Relaxed surfaces of WTiMnGe3Co3 (Pmn21)

Miller indices refer to the conventional cell with roughly a = 3.9 Å, b = 11.8 Å, c = 5.6 Å. A slab's termination, or an adsorbate's site, needn't be the most stable one. Unless it was free, the lattice is the bulk crystal's, which may come from another functional.

A (010) slab with H added as an adsorbate (Co12Ge12HMn4Ti4W4, net moment 15 μB), relaxed in RPBE with the first 24 atoms held:
37
Lattice="3.9947 5.6395 0 -3.9947 5.6395 0 0 0 24.7711" pbc="T T F"
Mn 0 0.068 6.222
Ge 0 2.764 6.155
Mn 0 5.707 6.222
Co -1.997 7.164 6.199
Co 1.997 7.164 6.199
Ge 0 8.403 6.155
Ge -1.997 5.632 8.109
Ge 1.997 5.632 8.109
Ti -1.997 8.436 8.07
Ti 1.997 8.436 8.07
Co 0 4.254 8.152
Co 0 9.894 8.152
Ge 0 2.792 10.1
W 0 5.618 10.113
Ge 0 8.431 10.1
W 0 11.258 10.113
Co -1.997 6.996 10.191
Co 1.997 6.996 10.191
Co 0 4.176 12.081
Co 0 9.816 12.081
Ge -1.997 5.612 12.172
Ge 1.997 5.612 12.172
W -1.997 8.438 12.158
W 1.997 8.438 12.158
Co -1.997 7.073 14.121
Co 2.002 7.062 14.108
Ge 0.006 8.463 14.143
Ti -0.002 0.013 14.175
Ge -0.01 2.811 14.183
Ti 0.009 5.621 14.208
Ge -2.027 5.465 16.021
Ge 2.048 5.487 16.043
Co 0.017 4.294 16.071
Mn -1.961 8.417 16.141
Co -0.003 9.826 16.138
Mn 1.945 8.39 16.167
H 0.356 8.602 17.166

A (010) slab with H added as an adsorbate (Co12Ge12HMn4Ti4W4, net moment 15 μB), relaxed in RPBE with the first 24 atoms held:
37
Lattice="3.9947 5.6395 0 -3.9947 5.6395 0 0 0 24.7711" pbc="T T F"
Mn 0 0.068 6.222
Ge 0 2.764 6.155
Mn 0 5.707 6.222
Co -1.997 7.164 6.199
Co 1.997 7.164 6.199
Ge 0 8.403 6.155
Ge -1.997 5.632 8.109
Ge 1.997 5.632 8.109
Ti -1.997 8.436 8.07
Ti 1.997 8.436 8.07
Co 0 4.254 8.152
Co 0 9.894 8.152
Ge 0 2.792 10.1
W 0 5.618 10.113
Ge 0 8.431 10.1
W 0 11.258 10.113
Co -1.997 6.996 10.191
Co 1.997 6.996 10.191
Co 0 4.176 12.081
Co 0 9.816 12.081
Ge -1.997 5.612 12.172
Ge 1.997 5.612 12.172
W -1.997 8.438 12.158
W 1.997 8.438 12.158
Ge 0 2.823 14.134
Co -1.997 7.066 14.115
Co 1.997 7.066 14.115
Ti 0 5.656 14.173
Ge 0 8.449 14.187
Ti 0 11.258 14.213
Ge -1.959 5.468 16.031
Ge 1.959 5.468 16.031
Co 0 4.188 16.127
Co 0 9.92 16.077
Mn -1.923 2.746 16.173
Mn 1.923 2.746 16.173
H 0 2.886 17.104

A (010) slab with O added as an adsorbate (Co12Ge12Mn4OTi4W4, net moment 13.9 μB), relaxed in RPBE with the first 24 atoms held:
37
Lattice="3.9947 5.6395 0 -3.9947 5.6395 0 0 0 24.7711" pbc="T T F"
Mn 0 0.068 6.222
Ge 0 2.764 6.155
Mn 0 5.707 6.222
Co -1.997 7.164 6.199
Co 1.997 7.164 6.199
Ge 0 8.403 6.155
Ge -1.997 5.632 8.109
Ge 1.997 5.632 8.109
Ti -1.997 8.436 8.07
Ti 1.997 8.436 8.07
Co 0 4.254 8.152
Co 0 9.894 8.152
Ge 0 2.792 10.1
W 0 5.618 10.113
Ge 0 8.431 10.1
W 0 11.258 10.113
Co -1.997 6.996 10.191
Co 1.997 6.996 10.191
Co 0 4.176 12.081
Co 0 9.816 12.081
Ge -1.997 5.612 12.172
Ge 1.997 5.612 12.172
W -1.997 8.438 12.158
W 1.997 8.438 12.158
Ge -0.011 2.79 14.141
Co -1.997 7.071 14.13
Co 1.997 7.076 14.12
Ge 0.011 8.429 14.141
Ti 0.012 5.599 14.219
Ti -0.012 11.238 14.219
Mn 1.997 2.881 16.022
Co -0.017 4.242 16.042
Co 0.017 9.881 16.042
Ge -1.997 5.523 16.083
Mn 1.997 8.44 16.119
Ge 1.997 5.606 16.184
O 1.997 7.125 17.303
